Relaxed surfaces of Hf5MnRu4 (P4/mmm)

Miller indices refer to the conventional cell with roughly a = 3.2 Å, c = 16.2 Å. A slab's termination, or an adsorbate's site, needn't be the most stable one. Unless it was free, the lattice is the bulk crystal's, which may come from another functional.

A (110) slab with Hf10Mn10 beyond the crystal's formula (25 Hf, 13 Mn and 12 Ru atoms, net moment 28.2 μB), relaxed in r2SCAN:
50
Lattice="4.5411 0 0 0 16.0882 0 0 0 24.0822" pbc="T T F"
Hf 2.271 0 7.421
Hf 2.271 3.217 7.433
Hf 2.271 12.872 7.433
Mn 0 1.624 7.506
Mn 0 4.841 7.503
Hf 2.271 6.469 7.522
Hf 2.271 9.62 7.522
Mn 0 11.248 7.503
Mn 0 14.464 7.506
Mn 0 8.044 7.56
Ru 2.271 1.608 9.728
Ru 2.271 4.825 9.732
Mn 2.271 8.044 9.703
Ru 2.271 11.263 9.732
Ru 2.271 14.481 9.728
Hf 0 0 9.762
Hf 0 3.23 9.773
Hf 0 6.481 9.832
Hf 0 9.607 9.832
Hf 0 12.858 9.773
Hf 2.271 0 12.041
Ru 0 1.608 12.041
Hf 2.271 3.24 12.041
Ru 0 4.818 12.041
Hf 2.271 6.502 12.041
Mn 0 8.044 12.041
Hf 2.271 9.586 12.041
Ru 0 11.27 12.041
Hf 2.271 12.848 12.041
Ru 0 14.48 12.041
Hf 0 0 14.32
Hf 0 3.23 14.309
Hf 0 6.481 14.251
Hf 0 9.607 14.251
Hf 0 12.858 14.309
Ru 2.271 1.608 14.354
Ru 2.271 4.825 14.35
Mn 2.271 8.044 14.379
Ru 2.271 11.263 14.35
Ru 2.271 14.481 14.354
Mn 0 8.044 16.523
Mn 0 1.624 16.576
Hf 2.271 3.217 16.649
Mn 0 4.841 16.579
Hf 2.271 6.469 16.56
Hf 2.271 9.62 16.56
Mn 0 11.248 16.579
Hf 2.271 12.872 16.649
Mn 0 14.464 16.576
Hf 2.271 0 16.661

A (110) slab with Hf5Mn5 beyond the crystal's formula (25 Hf, 9 Mn and 16 Ru atoms, net moment 19.5 μB), relaxed in r2SCAN:
50
Lattice="4.5411 0 0 0 16.0882 0 0 0 24.0822" pbc="T T F"
Hf 2.271 0 7.416
Hf 2.271 3.125 7.439
Mn 0 4.855 7.425
Mn 0 11.233 7.425
Hf 2.271 12.963 7.439
Hf 2.271 6.481 7.529
Hf 2.271 9.607 7.529
Ru 0 1.643 7.631
Mn 0 8.044 7.606
Ru 0 14.445 7.631
Hf 0 0 9.739
Ru 2.271 4.814 9.722
Mn 2.271 8.044 9.696
Ru 2.271 11.274 9.722
Ru 2.271 1.603 9.762
Hf 0 3.201 9.757
Hf 0 6.464 9.836
Hf 0 9.624 9.836
Hf 0 12.887 9.757
Ru 2.271 14.486 9.762
Hf 2.271 0 12.041
Ru 0 1.615 12.041
Hf 2.271 3.241 12.041
Ru 0 4.824 12.041
Hf 2.271 6.492 12.041
Mn 0 8.044 12.041
Hf 2.271 9.596 12.041
Ru 0 11.264 12.041
Hf 2.271 12.847 12.041
Ru 0 14.473 12.041
Hf 0 6.464 14.246
Hf 0 9.624 14.246
Hf 0 0 14.343
Ru 2.271 1.603 14.32
Hf 0 3.201 14.326
Hf 0 12.887 14.326
Ru 2.271 14.486 14.32
Ru 2.271 4.814 14.36
Mn 2.271 8.044 14.387
Ru 2.271 11.274 14.36
Ru 0 1.643 16.451
Mn 0 8.044 16.476
Ru 0 14.445 16.451
Hf 2.271 3.125 16.644
Hf 2.271 6.481 16.554
Hf 2.271 9.607 16.554
Hf 2.271 12.963 16.644
Hf 2.271 0 16.666
Mn 0 4.855 16.658
Mn 0 11.233 16.658

A (110) slab with Hf3Mn beyond the crystal's formula (28 Hf, 6 Mn and 20 Ru atoms, net moment 10.6 μB), relaxed in r2SCAN:
54
Lattice="4.5411 0 0 0 16.0882 0 0 0 26.3528" pbc="T T F"
Hf 2.271 3.167 7.447
Hf 2.271 6.298 7.473
Hf 2.271 0.006 7.613
Ru 0 4.835 7.633
Mn 0 8.076 7.618
Ru 0 1.553 7.668
Hf 2.271 9.938 7.691
Mn 2.271 8.087 9.546
Hf 0 12.868 9.597
Hf 0 3.192 9.747
Hf 0 16.032 9.743
Ru 2.271 1.59 9.763
Ru 2.271 4.817 9.755
Hf 0 6.41 9.8
Hf 0 9.701 9.808
Ru 2.271 11.244 9.831
Ru 2.271 14.513 9.79
Ru 0 1.598 12.044
Ru 0 4.826 12.048
Mn 0 8.06 12.025
Ru 0 11.293 12.04
Hf 2.271 12.866 11.993
Ru 0 14.441 12.024
Hf 2.271 16.075 12.041
Hf 2.271 3.23 12.058
Hf 2.271 6.493 12.061
Hf 2.271 9.606 12.086
Hf 0 0.013 14.312
Ru 2.271 1.647 14.329
Ru 2.271 4.795 14.313
Hf 0 6.483 14.267
Mn 2.271 8.028 14.328
Hf 0 9.595 14.291
Ru 2.271 11.262 14.305
Hf 0 12.858 14.295
Ru 2.271 14.49 14.309
Hf 0 3.222 14.36
Ru 0 4.844 16.521
Hf 2.271 6.387 16.545
Hf 2.271 0.056 16.61
Ru 0 1.576 16.563
Hf 2.271 9.678 16.552
Ru 0 11.271 16.598
Hf 2.271 12.896 16.606
Ru 0 14.498 16.59
Hf 2.271 3.22 16.756
Mn 0 8.001 16.807
Hf 0 6.15 18.662
Mn 2.271 8.012 18.735
Ru 2.271 11.253 18.72
Ru 2.271 14.535 18.685
Hf 0 16.082 18.74
Hf 0 9.79 18.88
Hf 0 12.922 18.906

A (110) slab with Hf5Mn3Ru2 beyond the crystal's formula (25 Hf, 7 Mn and 18 Ru atoms, net moment 15.3 μB), relaxed in r2SCAN:
50
Lattice="4.5411 0 0 0 16.0882 0 0 0 24.0822" pbc="T T F"
Hf 2.271 0.008 7.417
Hf 2.271 3.187 7.433
Hf 2.271 6.318 7.44
Mn 0 11.225 7.403
Hf 2.271 12.969 7.423
Hf 2.271 9.677 7.474
Ru 0 1.6 7.629
Ru 0 4.826 7.629
Mn 0 8.072 7.612
Ru 0 14.437 7.619
Mn 2.271 8.033 9.615
Hf 0 0.003 9.734
Hf 0 3.201 9.737
Ru 2.271 11.263 9.713
Hf 0 12.896 9.746
Ru 2.271 1.603 9.766
Ru 2.271 4.822 9.763
Hf 0 6.408 9.785
Hf 0 9.65 9.824
Ru 2.271 14.48 9.755
Hf 2.271 0 12.041
Ru 0 1.614 12.046
Hf 2.271 3.228 12.043
Hf 2.271 6.474 12.035
Mn 0 8.044 12.041
Hf 2.271 9.615 12.047
Ru 0 11.264 12.031
Hf 2.271 12.86 12.04
Ru 0 14.474 12.036
Ru 0 4.824 12.051
Ru 2.271 1.608 14.327
Hf 0 3.193 14.336
Hf 0 6.439 14.258
Hf 0 9.681 14.297
Ru 2.271 11.266 14.32
Hf 0 12.887 14.345
Ru 2.271 14.485 14.317
Hf 0 16.085 14.348
Ru 2.271 4.825 14.369
Mn 2.271 8.055 14.467
Ru 0 1.651 16.463
Mn 0 8.016 16.47
Ru 0 11.262 16.454
Ru 0 14.489 16.453
Hf 2.271 6.412 16.608
Hf 2.271 9.77 16.642
Hf 2.271 12.901 16.649
Hf 2.271 3.119 16.659
Mn 0 4.864 16.679
Hf 2.271 16.08 16.665

A (110) slab with Hf18Mn2 beyond the crystal's formula (33 Hf, 5 Mn and 12 Ru atoms, net moment 8.9 μB), relaxed in r2SCAN:
50
Lattice="4.5411 0 0 0 16.0882 0 0 0 24.0822" pbc="T T F"
Hf 0 1.704 6.877
Hf 0 4.788 6.89
Hf 0 11.301 6.89
Hf 0 14.384 6.877
Mn 0 8.044 7.323
Hf 2.271 0 7.597
Hf 2.271 3.253 7.589
Hf 2.271 12.835 7.589
Hf 2.271 6.507 7.653
Hf 2.271 9.581 7.653
Hf 0 0 9.747
Hf 0 3.249 9.737
Hf 0 12.839 9.737
Ru 2.271 1.614 9.759
Ru 2.271 4.844 9.764
Hf 0 6.493 9.822
Mn 2.271 8.044 9.754
Hf 0 9.595 9.822
Ru 2.271 11.244 9.764
Ru 2.271 14.474 9.759
Hf 2.271 0 12.041
Ru 0 1.613 12.041
Hf 2.271 3.24 12.041
Ru 0 4.833 12.041
Hf 2.271 6.504 12.041
Mn 0 8.044 12.041
Hf 2.271 9.584 12.041
Ru 0 11.255 12.041
Hf 2.271 12.848 12.041
Ru 0 14.475 12.041
Hf 0 0 14.336
Ru 2.271 1.614 14.324
Hf 0 3.249 14.345
Ru 2.271 4.844 14.318
Hf 0 6.493 14.261
Mn 2.271 8.044 14.329
Hf 0 9.595 14.261
Ru 2.271 11.244 14.318
Hf 0 12.839 14.345
Ru 2.271 14.474 14.324
Hf 2.271 6.507 16.429
Hf 2.271 9.581 16.429
Hf 2.271 0 16.485
Hf 2.271 3.253 16.493
Hf 2.271 12.835 16.493
Mn 0 8.044 16.759
Hf 0 1.704 17.205
Hf 0 4.788 17.192
Hf 0 11.301 17.192
Hf 0 14.384 17.205

A (110) slab with Hf8Ru4 beyond the crystal's formula (28 Hf, 4 Mn and 20 Ru atoms, net moment 1.5 μB), relaxed in r2SCAN:
52
Lattice="4.5411 0 0 0 16.0882 0 0 0 26.3528" pbc="T T F"
Hf 2.271 3.224 7.649
Hf 2.271 6.316 7.648
Hf 2.271 9.772 7.648
Hf 2.271 12.864 7.649
Ru 0 4.769 7.711
Ru 0 11.319 7.711
Hf 0 0 9.616
Mn 2.271 8.044 9.698
Ru 2.271 1.652 9.8
Hf 0 3.188 9.788
Ru 2.271 4.822 9.782
Hf 0 6.505 9.781
Hf 0 9.583 9.781
Ru 2.271 11.266 9.782
Hf 0 12.901 9.788
Ru 2.271 14.436 9.8
Hf 2.271 0 11.995
Ru 0 1.57 12.029
Ru 0 4.827 12.042
Mn 0 8.044 12.037
Ru 0 11.261 12.042
Ru 0 14.518 12.029
Hf 2.271 3.223 12.061
Hf 2.271 6.507 12.059
Hf 2.271 9.581 12.059
Hf 2.271 12.866 12.061
Ru 2.271 1.57 14.324
Hf 0 3.223 14.291
Ru 2.271 4.827 14.31
Hf 0 6.507 14.294
Mn 2.271 8.044 14.316
Hf 0 9.581 14.294
Ru 2.271 11.261 14.31
Hf 0 12.866 14.291
Ru 2.271 14.518 14.324
Hf 0 0 14.357
Ru 0 1.652 16.553
Hf 2.271 3.188 16.564
Ru 0 4.822 16.571
Hf 2.271 6.505 16.572
Hf 2.271 9.583 16.572
Ru 0 11.266 16.571
Hf 2.271 12.901 16.564
Ru 0 14.436 16.553
Hf 2.271 0 16.737
Mn 0 8.044 16.655
Ru 2.271 4.769 18.642
Ru 2.271 11.319 18.642
Hf 0 3.224 18.704
Hf 0 6.316 18.705
Hf 0 9.772 18.705
Hf 0 12.864 18.704

A (110) slab with Hf5MnRu2 beyond the crystal's formula (25 Hf, 5 Mn and 18 Ru atoms, net moment 10.8 μB), relaxed in r2SCAN:
48
Lattice="4.5411 0 0 0 16.0882 0 0 0 24.0822" pbc="T T F"
Hf 2.271 3.189 7.437
Hf 2.271 6.276 7.429
Hf 2.271 9.82 7.418
Hf 2.271 0.069 7.486
Hf 2.271 12.856 7.499
Ru 0 1.594 7.639
Ru 0 4.828 7.628
Mn 0 8.028 7.575
Ru 0 11.29 7.646
Mn 2.271 8.054 9.567
Hf 0 3.185 9.747
Hf 0 12.921 9.715
Ru 2.271 14.488 9.736
Hf 0 16.064 9.704
Ru 2.271 1.594 9.758
Ru 2.271 4.811 9.767
Hf 0 6.386 9.785
Hf 0 9.704 9.78
Ru 2.271 11.282 9.758
Hf 2.271 0 12.041
Ru 0 1.597 12.038
Hf 2.271 3.21 12.047
Hf 2.271 6.461 12.041
Mn 0 8.044 12.041
Hf 2.271 9.627 12.042
Ru 0 11.28 12.024
Hf 2.271 12.878 12.035
Ru 0 14.491 12.044
Ru 0 4.808 12.058
Ru 2.271 1.601 14.347
Ru 2.271 4.807 14.325
Hf 0 6.384 14.303
Hf 0 9.702 14.297
Ru 2.271 11.277 14.315
Hf 0 12.903 14.335
Ru 2.271 14.494 14.324
Hf 0 0.025 14.378
Hf 0 3.167 14.367
Mn 2.271 8.034 14.515
Ru 0 4.798 16.436
Ru 0 14.495 16.443
Mn 0 8.06 16.508
Ru 0 11.26 16.454
Hf 2.271 3.233 16.584
Hf 2.271 12.899 16.645
Hf 2.271 16.019 16.596
Hf 2.271 6.269 16.665
Hf 2.271 9.812 16.653

A (110) slab with Hf4Ru2 beyond the crystal's formula (24 Hf, 4 Mn and 18 Ru atoms, net moment 9.6 μB), relaxed in r2SCAN:
46
Lattice="4.5411 0 0 0 16.0882 0 0 0 26.3528" pbc="T T F"
Hf 2.271 12.916 7.623
Hf 2.271 16.007 7.59
Ru 0 14.458 7.693
Hf 0 3.16 9.612
Hf 0 6.289 9.645
Hf 0 9.798 9.629
Hf 0 0.021 9.739
Ru 2.271 1.523 9.771
Ru 2.271 11.329 9.836
Hf 0 12.875 9.784
Ru 2.271 14.474 9.77
Ru 2.271 4.8 9.854
Mn 2.271 8.066 9.878
Mn 0 8.05 11.752
Hf 2.271 0.011 12.042
Ru 0 1.637 12.01
Hf 2.271 3.213 11.953
Ru 0 4.822 11.982
Hf 2.271 6.398 12.005
Hf 2.271 9.673 12.04
Ru 0 11.236 12.051
Hf 2.271 12.869 12.097
Ru 0 14.483 12.057
Ru 2.271 1.605 14.296
Hf 0 3.219 14.255
Ru 2.271 4.852 14.302
Hf 0 6.416 14.313
Hf 0 9.69 14.348
Ru 2.271 14.451 14.343
Hf 0 16.078 14.311
Ru 2.271 11.266 14.371
Hf 0 12.875 14.399
Mn 2.271 8.038 14.6
Ru 0 4.76 16.517
Mn 0 8.022 16.475
Ru 0 11.288 16.499
Ru 0 1.615 16.583
Hf 2.271 3.213 16.569
Ru 0 14.565 16.582
Hf 2.271 16.067 16.614
Hf 2.271 6.291 16.724
Hf 2.271 9.799 16.708
Hf 2.271 12.928 16.741
Ru 2.271 1.63 18.66
Hf 0 3.173 18.73
Hf 0 0.081 18.763

A (110) slab (25 Hf, 5 Mn and 20 Ru atoms, net moment 11.9 μB), relaxed in r2SCAN:
50
Lattice="4.5411 0 0 0 16.0882 0 0 0 24.0822" pbc="T T F"
Hf 2.271 0 7.422
Hf 2.271 3.171 7.424
Hf 2.271 6.269 7.422
Hf 2.271 9.819 7.422
Hf 2.271 12.918 7.424
Ru 0 1.6 7.622
Ru 0 4.821 7.619
Mn 0 8.044 7.559
Ru 0 11.267 7.619
Ru 0 14.488 7.622
Mn 2.271 8.044 9.565
Hf 0 0 9.733
Hf 0 3.193 9.735
Hf 0 12.895 9.735
Ru 2.271 1.605 9.763
Ru 2.271 4.82 9.757
Hf 0 6.392 9.772
Hf 0 9.696 9.772
Ru 2.271 11.269 9.757
Ru 2.271 14.484 9.763
Hf 2.271 0 12.041
Ru 0 1.612 12.041
Hf 2.271 3.222 12.041
Ru 0 4.827 12.041
Hf 2.271 6.466 12.041
Mn 0 8.044 12.041
Hf 2.271 9.622 12.041
Ru 0 11.261 12.041
Hf 2.271 12.867 12.041
Ru 0 14.477 12.041
Hf 0 0 14.349
Ru 2.271 1.605 14.32
Hf 0 3.193 14.347
Ru 2.271 4.82 14.325
Hf 0 6.392 14.31
Hf 0 9.696 14.31
Ru 2.271 11.269 14.325
Hf 0 12.895 14.347
Ru 2.271 14.484 14.32
Mn 2.271 8.044 14.517
Ru 0 1.6 16.46
Ru 0 4.821 16.463
Mn 0 8.044 16.523
Ru 0 11.267 16.463
Ru 0 14.488 16.46
Hf 2.271 0 16.661
Hf 2.271 3.171 16.658
Hf 2.271 6.269 16.66
Hf 2.271 9.819 16.66
Hf 2.271 12.918 16.658
